Relaxed structures from a DFT study of an adatom of O on free-standing monolayer GaS

They can include metastable forms and reference structures, such as a clean host or a free molecule. Learned potentials proposed many of the starting structures, and made any amorphous part.

A slab (Ga72OS72, charge -1, net moment 1 μB), relaxed in rev-vdW-DF2:
145
Lattice="21.6599 0 0 -10.83 18.7581 0 0 0 21" pbc="T T F"
S -1.787 5.221 7.837
S 5.41 5.197 7.844
S 9.023 5.201 7.837
S 12.639 5.2 7.835
S 16.255 5.189 7.842
S -3.603 8.339 7.81
S 3.607 8.342 7.815
S 7.218 8.326 7.82
S 10.832 8.324 7.816
S 14.447 8.323 7.818
S 0.005 8.35 7.823
S -5.408 11.461 7.81
S -1.804 11.476 7.82
S 1.805 11.476 7.824
S 5.411 11.468 7.812
S 9.023 11.456 7.812
S 12.638 11.456 7.811
S -7.212 14.586 7.818
S -3.612 14.602 7.834
S -0.001 14.604 7.835
S 3.61 14.602 7.838
S 7.215 14.595 7.832
S 10.824 14.589 7.82
S -1.811 17.727 7.849
S 1.805 17.726 7.85
S 3.568 2.094 7.934
S 7.199 2.087 7.868
S 10.827 2.084 7.852
S 14.454 2.084 7.871
S 18.075 2.073 7.903
S 1.798 5.193 7.893
S -9.013 17.718 7.88
S -5.424 17.73 7.865
S 5.422 17.727 7.874
S 9.024 17.732 7.915
S -0.002 2.052 7.976
Ga 10.828 0.002 8.942
Ga 9.016 3.122 8.943
Ga 12.64 3.122 8.944
Ga 7.214 6.245 8.924
Ga 10.833 6.244 8.919
Ga 14.453 6.24 8.921
Ga -3.596 6.252 8.914
Ga -0.007 6.271 8.94
Ga 3.613 6.262 8.925
Ga -5.406 9.375 8.902
Ga -1.805 9.386 8.909
Ga 1.806 9.388 8.914
Ga 5.414 9.383 8.903
Ga 9.026 9.373 8.904
Ga 12.64 9.371 8.903
Ga -7.215 12.503 8.902
Ga -3.613 12.511 8.911
Ga -0.001 12.515 8.916
Ga 3.613 12.513 8.915
Ga 7.22 12.506 8.906
Ga 10.831 12.504 8.902
Ga -5.425 15.637 8.933
Ga -1.809 15.64 8.93
Ga 1.806 15.64 8.933
Ga 5.419 15.637 8.941
Ga 9.028 15.628 8.942
Ga 12.636 15.621 8.922
Ga 7.212 0.001 8.954
Ga 14.443 -0.001 8.957
Ga 18.058 0.002 9.004
Ga -1.8 3.149 9.042
Ga 5.393 3.127 8.977
Ga 16.273 3.118 8.974
Ga -7.233 18.75 8.99
Ga 1.764 3.127 9.066
Ga 10.84 18.722 9.111
Ga 7.208 0.001 11.413
Ga 10.824 0 11.402
Ga 14.437 -0.001 11.415
Ga 5.386 3.12 11.436
Ga 9.015 3.119 11.403
Ga 12.637 3.117 11.403
Ga 16.278 3.111 11.436
Ga 7.218 6.246 11.384
Ga 10.835 6.245 11.378
Ga 14.453 6.24 11.38
Ga -3.602 6.26 11.367
Ga -0.012 6.299 11.398
Ga 3.642 6.314 11.376
Ga -5.408 9.374 11.361
Ga -1.811 9.397 11.37
Ga 1.809 9.398 11.375
Ga 5.422 9.397 11.361
Ga 9.028 9.369 11.363
Ga 12.641 9.367 11.362
Ga -7.21 12.488 11.361
Ga -3.616 12.511 11.371
Ga -0.004 12.516 11.375
Ga 3.612 12.512 11.375
Ga 7.214 12.494 11.365
Ga 10.831 12.49 11.362
Ga -5.426 15.629 11.395
Ga -1.811 15.636 11.39
Ga 1.802 15.637 11.393
Ga 5.416 15.627 11.402
Ga 9.012 15.586 11.394
Ga 12.645 15.584 11.373
Ga -7.26 18.738 11.449
Ga -1.714 3.053 11.516
Ga 1.775 3.219 11.543
Ga 7.233 18.746 11.464
Ga 10.781 18.749 11.613
S 12.639 11.445 12.449
S 3.595 2.079 12.544
S 7.217 2.086 12.506
S 10.824 2.084 12.493
S 14.432 2.084 12.504
S 5.415 5.231 12.492
S 9.028 5.214 12.478
S 12.638 5.213 12.476
S 16.256 5.223 12.482
S -1.818 5.276 12.48
S 1.85 5.372 12.505
S 7.221 8.341 12.457
S 10.834 8.333 12.459
S 14.445 8.334 12.456
S -3.613 8.354 12.46
S -0.003 8.391 12.475
S 3.631 8.39 12.473
S 9.024 11.446 12.451
S -5.411 11.45 12.457
S -1.81 11.479 12.463
S 1.804 11.481 12.465
S 5.415 11.464 12.464
S -7.204 14.54 12.474
S 7.199 14.542 12.484
S 10.832 14.547 12.469
S -3.612 14.586 12.474
S -0.005 14.592 12.477
S 3.6 14.584 12.48
S -8.986 17.587 12.518
S -5.412 17.706 12.503
S -1.808 17.713 12.492
S 1.792 17.712 12.495
S 5.388 17.698 12.511
S 18.045 2.07 12.564
S 8.954 17.59 12.555
S 0.061 2.698 13.077
O 0.14 1.092 13.19

A slab (Ga72OS72, charge -2), relaxed in rev-vdW-DF2:
145
Lattice="21.6599 0 0 -10.83 18.7581 0 0 0 21" pbc="T T F"
S 10.825 2.084 7.145
S 14.448 2.079 7.138
S 18.065 2.135 7.061
S 12.633 5.215 7.145
S 16.24 5.227 7.146
S 1.789 17.712 7.146
S 5.379 17.678 7.061
S -0.014 2.047 7.231
S 3.592 2.078 7.18
S 7.208 2.084 7.162
S -1.799 5.217 7.166
S 1.798 5.199 7.179
S 5.407 5.209 7.168
S 9.019 5.214 7.155
S -3.611 8.346 7.154
S 0.001 8.338 7.165
S 3.608 8.338 7.171
S 7.217 8.344 7.168
S 10.825 8.347 7.162
S 14.435 8.349 7.152
S -5.421 11.471 7.165
S -1.808 11.465 7.162
S 1.804 11.462 7.165
S 5.421 11.475 7.178
S 9.021 11.482 7.18
S 12.628 11.479 7.172
S -7.235 14.598 7.192
S -3.62 14.591 7.165
S -0.008 14.586 7.154
S 3.608 14.581 7.166
S 7.245 14.621 7.231
S 10.815 14.622 7.235
S -9.06 17.713 7.235
S -5.433 17.714 7.172
S -1.818 17.714 7.152
S 8.991 17.736 7.25
Ga 9.024 3.122 8.242
Ga 12.654 3.115 8.227
Ga 16.293 3.106 8.216
Ga -3.609 6.249 8.244
Ga 10.833 6.256 8.242
Ga 14.444 6.256 8.239
Ga -5.417 9.383 8.247
Ga -1.81 15.632 8.247
Ga 1.808 15.633 8.244
Ga 3.652 18.727 8.216
Ga -0.001 18.752 8.239
Ga 1.774 3.103 8.288
Ga 5.393 3.116 8.259
Ga 19.821 3.106 8.264
Ga -0.008 6.247 8.263
Ga 3.597 6.247 8.261
Ga 7.214 6.256 8.252
Ga -1.807 9.378 8.251
Ga 1.801 9.381 8.258
Ga 5.413 9.393 8.261
Ga 9.023 9.403 8.259
Ga 12.634 9.396 8.251
Ga -7.229 12.518 8.27
Ga -3.615 12.509 8.254
Ga 0 12.508 8.251
Ga 3.611 12.515 8.263
Ga 7.224 12.544 8.288
Ga 10.824 12.539 8.285
Ga -5.43 15.633 8.27
Ga 12.619 15.641 8.338
Ga 5.416 15.671 8.264
Ga -7.252 18.746 8.285
Ga -3.625 18.75 8.251
Ga 17.933 0.067 8.367
Ga 9.025 15.706 8.434
Ga 10.766 18.72 8.433
Ga 1.768 3.094 10.744
Ga 5.396 3.115 10.718
Ga 9.029 3.121 10.7
Ga 12.661 3.111 10.684
Ga 16.313 3.07 10.68
Ga 19.827 3.095 10.736
Ga -0.008 6.244 10.722
Ga 3.596 6.248 10.72
Ga 14.453 6.245 10.696
Ga 18.047 6.243 10.704
Ga 7.216 6.255 10.71
Ga 10.837 6.251 10.7
Ga -5.414 9.377 10.707
Ga -1.807 9.376 10.711
Ga 1.801 9.381 10.717
Ga 5.412 9.393 10.72
Ga 9.025 9.401 10.718
Ga 12.64 9.388 10.709
Ga -7.223 12.511 10.73
Ga -3.611 12.506 10.714
Ga 0.002 12.509 10.711
Ga 3.614 12.516 10.722
Ga 10.827 12.548 10.739
Ga 7.23 12.554 10.744
Ga -5.421 15.632 10.73
Ga -1.803 15.632 10.707
Ga 1.812 15.639 10.704
Ga 5.428 15.672 10.736
Ga -7.258 18.739 10.739
Ga -3.615 18.749 10.709
Ga 3.693 18.727 10.68
Ga 0.014 18.751 10.696
Ga 12.617 15.642 10.805
Ga 9.019 15.902 10.942
Ga 7.563 18.56 10.853
Ga 10.593 18.628 10.942
S -0.02 2.104 11.844
S 3.609 2.083 11.822
S 7.224 2.084 11.793
S 10.84 2.085 11.78
S 14.46 2.073 11.754
S 18.051 2.072 11.821
S -1.813 5.223 11.8
S 1.802 5.215 11.814
S 5.415 5.211 11.801
S 9.028 5.209 11.79
S 12.64 5.202 11.78
S 16.242 5.201 11.773
S -3.612 8.337 11.796
S -0.003 8.342 11.806
S 3.607 8.338 11.805
S 7.22 8.337 11.801
S 10.832 8.333 11.793
S 14.442 8.331 11.793
S 12.641 11.449 11.811
S -5.407 11.455 11.804
S -1.804 11.463 11.799
S 1.799 11.464 11.806
S 5.41 11.464 11.814
S 9.025 11.464 11.822
S -7.191 14.573 11.837
S -3.599 14.587 11.804
S -0.002 14.591 11.796
S 3.595 14.591 11.8
S 7.192 14.597 11.844
S -5.4 17.718 11.811
S -1.798 17.717 11.793
S 1.812 17.724 11.773
S 5.426 17.721 11.821
S 10.855 14.551 11.874
S -8.979 17.713 11.874
S 9.362 17.521 12.694
O 10.116 17.086 13.939
